Relaxed structures from a DFT study of an adlayer of NH2 on Mo(110)

They can include metastable forms and reference structures, such as a clean host or a free molecule. Learned potentials proposed many of the starting structures, and made any amorphous part.

A slab (H32Mo64N16), relaxed in rev-vdW-DF2 with the first 32 atoms held:
112
Lattice="10.9074 0 0 -3.6358 10.2836 0 0 0 22.5" pbc="T T F"
Mo 0 0 6
Mo 2.727 0 6
Mo 5.454 0 6
Mo 8.181 0 6
Mo -0.909 2.571 6
Mo 1.818 2.571 6
Mo 4.545 2.571 6
Mo 7.272 2.571 6
Mo -1.818 5.142 6
Mo 0.909 5.142 6
Mo 3.636 5.142 6
Mo 6.363 5.142 6
Mo -2.727 7.713 6
Mo 0 7.713 6
Mo 2.727 7.713 6
Mo 5.454 7.713 6
Mo 0.909 1.285 8.226
Mo 3.636 1.285 8.226
Mo 6.363 1.285 8.226
Mo 9.089 1.285 8.226
Mo 0 3.856 8.226
Mo 2.727 3.856 8.226
Mo 5.454 3.856 8.226
Mo 8.181 3.856 8.226
Mo -0.909 6.427 8.226
Mo 1.818 6.427 8.226
Mo 4.545 6.427 8.226
Mo 7.272 6.427 8.226
Mo -1.818 8.998 8.226
Mo 0.909 8.998 8.226
Mo 3.636 8.998 8.226
Mo 6.363 8.998 8.226
Mo 7.288 2.547 10.434
Mo 1.819 2.568 10.441
Mo 4.557 2.562 10.444
Mo 0.91 5.142 10.44
Mo 3.623 5.14 10.441
Mo 6.364 5.141 10.424
Mo 0.003 7.714 10.445
Mo 5.452 7.715 10.446
Mo -0.913 10.277 10.437
Mo 8.163 0.008 10.471
Mo 10.893 0.005 10.452
Mo -0.909 2.576 10.464
Mo -1.817 5.144 10.459
Mo 2.73 7.71 10.463
Mo 8.178 7.713 10.453
Mo 1.822 10.282 10.464
Mo 5.545 3.914 12.511
Mo 3.636 1.277 12.645
Mo 0.902 1.275 12.671
Mo 9.043 1.292 12.7
Mo 0.038 3.857 12.672
Mo 2.748 3.873 12.656
Mo 8.164 3.877 12.67
Mo -0.883 6.432 12.674
Mo 1.818 6.427 12.678
Mo 4.572 6.406 12.68
Mo 7.256 6.454 12.691
Mo -1.826 8.996 12.668
Mo 0.899 8.987 12.68
Mo 3.646 8.97 12.689
Mo 6.345 9.014 12.695
Mo 6.324 1.338 12.857
N 0.541 2.581 14.323
N 3.363 2.596 14.265
N 8.656 2.634 14.305
N 5.028 4.989 14.309
N -0.451 5.132 14.322
N 2.288 5.14 14.328
N 7.724 5.169 14.328
N -1.35 7.711 14.324
N 1.371 7.703 14.338
N 4.119 7.655 14.345
N -2.312 10.28 14.327
N 0.399 10.282 14.32
N 9.499 0.025 14.356
N 6.838 7.74 14.35
N 3.116 10.163 14.352
H 4.312 2.574 14.689
H 7.765 2.467 14.816
H 4.273 4.553 14.841
H 4.695 0.467 14.943
N 6.043 2.235 14.862
H 1.316 2.88 14.917
H -1.172 4.73 14.923
H 7.008 4.778 14.938
H 3.031 5.478 14.942
H -0.632 8.093 14.941
H 2.347 9.823 14.933
H -3.047 9.927 14.94
H -0.34 9.915 14.918
H 7.444 0.261 15
H 2.013 0.422 14.952
H 10.203 0.437 14.972
H -0.177 2.264 14.979
H 2.73 2.287 15.013
H 9.359 2.934 14.985
H 1.577 4.755 14.953
H 0.258 5.493 14.964
H 5.63 5.467 14.985
H 8.45 5.518 14.956
H -2.06 7.328 14.951
H 0.663 7.313 14.963
H 3.391 7.295 14.964
H 6.146 7.342 14.988
H 2.099 8.057 14.96
H 4.822 8.057 14.967
H 7.567 8.116 14.958
H 5.161 9.927 14.993
H 5.927 3.21 15.142
H 6.065 1.659 15.713

A slab (H32Mo64N16), relaxed in rev-vdW-DF2 with the first 32 atoms held:
112
Lattice="10.9074 0 0 -3.6358 10.2836 0 0 0 22.5" pbc="T T F"
Mo 0 0 6
Mo 2.727 0 6
Mo 5.454 0 6
Mo 8.181 0 6
Mo -0.909 2.571 6
Mo 1.818 2.571 6
Mo 4.545 2.571 6
Mo 7.272 2.571 6
Mo -1.818 5.142 6
Mo 0.909 5.142 6
Mo 3.636 5.142 6
Mo 6.363 5.142 6
Mo -2.727 7.713 6
Mo 0 7.713 6
Mo 2.727 7.713 6
Mo 5.454 7.713 6
Mo 0.909 1.285 8.226
Mo 3.636 1.285 8.226
Mo 6.363 1.285 8.226
Mo 9.089 1.285 8.226
Mo 0 3.856 8.226
Mo 2.727 3.856 8.226
Mo 5.454 3.856 8.226
Mo 8.181 3.856 8.226
Mo -0.909 6.427 8.226
Mo 1.818 6.427 8.226
Mo 4.545 6.427 8.226
Mo 7.272 6.427 8.226
Mo -1.818 8.998 8.226
Mo 0.909 8.998 8.226
Mo 3.636 8.998 8.226
Mo 6.363 8.998 8.226
Mo 10.886 0.004 10.433
Mo -0.909 2.576 10.439
Mo 4.543 2.563 10.441
Mo -1.819 5.149 10.43
Mo 0.928 5.137 10.435
Mo 3.637 5.141 10.437
Mo 6.359 5.13 10.445
Mo 0.014 7.712 10.431
Mo 8.173 7.715 10.405
Mo 1.815 2.572 10.466
Mo 7.27 2.564 10.466
Mo 2.723 7.727 10.487
Mo 5.461 7.714 10.451
Mo -0.896 10.279 10.482
Mo 1.831 10.261 10.47
Mo 4.546 10.28 10.468
Mo -0.892 6.402 12.521
Mo -1.849 9.072 12.588
Mo 0.88 1.344 12.671
Mo 3.694 1.272 12.701
Mo 6.333 1.265 12.683
Mo 9.123 1.283 12.678
Mo -0.026 3.916 12.685
Mo 2.752 3.859 12.669
Mo 5.449 3.861 12.684
Mo 8.207 3.855 12.675
Mo 1.885 6.422 12.712
Mo 4.585 6.429 12.7
Mo 7.302 6.438 12.657
Mo 3.687 8.996 12.679
Mo 6.429 9.01 12.681
Mo 0.789 8.914 12.935
N -0.811 8.142 14.193
N 6.894 0.007 14.327
N 9.61 0.008 14.344
N 1.411 0.052 14.282
N 0.436 2.638 14.346
N 3.162 2.56 14.316
N 5.918 2.593 14.338
N 8.624 2.56 14.327
N 2.291 5.103 14.347
N 7.74 5.148 14.31
N 4.383 7.766 14.342
N 7.181 7.762 14.327
N 5.015 5.149 14.353
N -0.462 5.287 14.367
N 1.651 7.717 14.442
N 4.232 0.104 14.453
H -0.761 7.152 14.518
H 8.103 7.92 14.741
H 5.209 8.103 14.832
H 2.182 0.377 14.862
H 7.627 0.389 14.925
H 2.417 2.181 14.903
H 7.897 2.173 14.93
H 6.64 2.984 14.944
H 7.022 4.783 14.938
H 0.33 5.563 14.949
H 8.446 5.566 14.916
H 2.481 8.068 14.913
H -2.903 9.91 14.919
H 10.335 0.387 14.954
H 5.006 0.539 14.951
H -0.277 2.239 14.958
H 5.183 2.295 14.982
H 3.844 2.934 14.979
H 1.155 2.987 14.982
H 9.314 2.953 14.97
H 1.567 4.718 14.958
H -1.124 4.833 15.001
H 4.303 4.767 14.979
H 2.987 5.492 14.985
H 5.722 5.551 14.973
H 2.571 9.884 14.964
H 5.269 9.91 14.977
H 3.803 7.347 15.08
H 6.598 7.408 15.099
H -0.92 8.67 15.074
H 1.008 7.431 15.19
H -0.068 10.153 15.205

A slab (H32Mo64N16), relaxed in rev-vdW-DF2 with the first 32 atoms held:
112
Lattice="10.9074 0 0 -3.6358 10.2836 0 0 0 22.5" pbc="T T F"
Mo 0 0 6
Mo 2.727 0 6
Mo 5.454 0 6
Mo 8.181 0 6
Mo -0.909 2.571 6
Mo 1.818 2.571 6
Mo 4.545 2.571 6
Mo 7.272 2.571 6
Mo -1.818 5.142 6
Mo 0.909 5.142 6
Mo 3.636 5.142 6
Mo 6.363 5.142 6
Mo -2.727 7.713 6
Mo 0 7.713 6
Mo 2.727 7.713 6
Mo 5.454 7.713 6
Mo 0.909 1.285 8.226
Mo 3.636 1.285 8.226
Mo 6.363 1.285 8.226
Mo 9.089 1.285 8.226
Mo 0 3.856 8.226
Mo 2.727 3.856 8.226
Mo 5.454 3.856 8.226
Mo 8.181 3.856 8.226
Mo -0.909 6.427 8.226
Mo 1.818 6.427 8.226
Mo 4.545 6.427 8.226
Mo 7.272 6.427 8.226
Mo -1.818 8.998 8.226
Mo 0.909 8.998 8.226
Mo 3.636 8.998 8.226
Mo 6.363 8.998 8.226
Mo -0.902 2.572 10.448
Mo 4.552 2.572 10.448
Mo 0.92 5.126 10.447
Mo 6.373 5.126 10.447
Mo -2.72 7.714 10.448
Mo 2.734 7.714 10.448
Mo -0.898 10.268 10.447
Mo 4.556 10.268 10.447
Mo 1.788 2.589 10.453
Mo 7.242 2.589 10.453
Mo -1.778 5.105 10.478
Mo 3.676 5.105 10.478
Mo -0.03 7.73 10.453
Mo 5.424 7.73 10.453
Mo -3.596 10.247 10.478
Mo 1.858 10.247 10.478
Mo 3.661 1.309 12.5
Mo 9.115 1.309 12.5
Mo 1.843 6.451 12.5
Mo 7.297 6.451 12.5
Mo 0.853 1.221 12.617
Mo 6.307 1.221 12.617
Mo -0.965 6.363 12.617
Mo 4.489 6.363 12.617
Mo 2.76 3.709 12.742
Mo 8.213 3.709 12.742
Mo 0.942 8.851 12.742
Mo 6.396 8.851 12.742
Mo 0.03 3.892 12.938
Mo 5.484 3.892 12.938
Mo -1.788 9.034 12.938
Mo 3.666 9.034 12.939
N 2.026 0.485 14.259
N 7.48 0.485 14.26
N 4.876 1.004 14.28
N 10.33 1.004 14.28
N 0.208 5.627 14.259
N 5.661 5.627 14.259
N 3.058 6.146 14.28
N 8.511 6.146 14.28
N 1.44 3.38 14.433
N 6.894 3.38 14.433
N -0.377 8.522 14.433
N 5.077 8.522 14.434
N 4.069 3.517 14.464
N 9.522 3.517 14.464
N 2.251 8.659 14.464
N 7.705 8.659 14.464
H 2.982 0.719 14.575
H 8.436 0.719 14.576
H 1.164 5.861 14.575
H 6.617 5.862 14.575
H 4.891 0.111 14.769
H 10.344 0.112 14.769
H 1.609 2.438 14.796
H 7.063 2.437 14.796
H 3.071 5.254 14.77
H 8.525 5.254 14.77
H -0.209 7.579 14.796
H 5.245 7.58 14.796
H -0.287 1.725 14.949
H 5.166 1.725 14.949
H 3.888 2.623 14.914
H 9.342 2.623 14.914
H -2.105 6.867 14.949
H 3.348 6.867 14.949
H 2.07 7.765 14.915
H 7.524 7.766 14.915
H 1.488 0.376 15.135
H 6.942 0.376 15.135
H -0.33 5.518 15.135
H 5.123 5.519 15.135
H 1.478 4.022 15.238
H 6.932 4.021 15.238
H -0.339 9.163 15.238
H 5.115 9.164 15.238
H -1.365 4.182 15.254
H 4.088 4.182 15.253
H -3.183 9.324 15.253
H 2.271 9.324 15.253
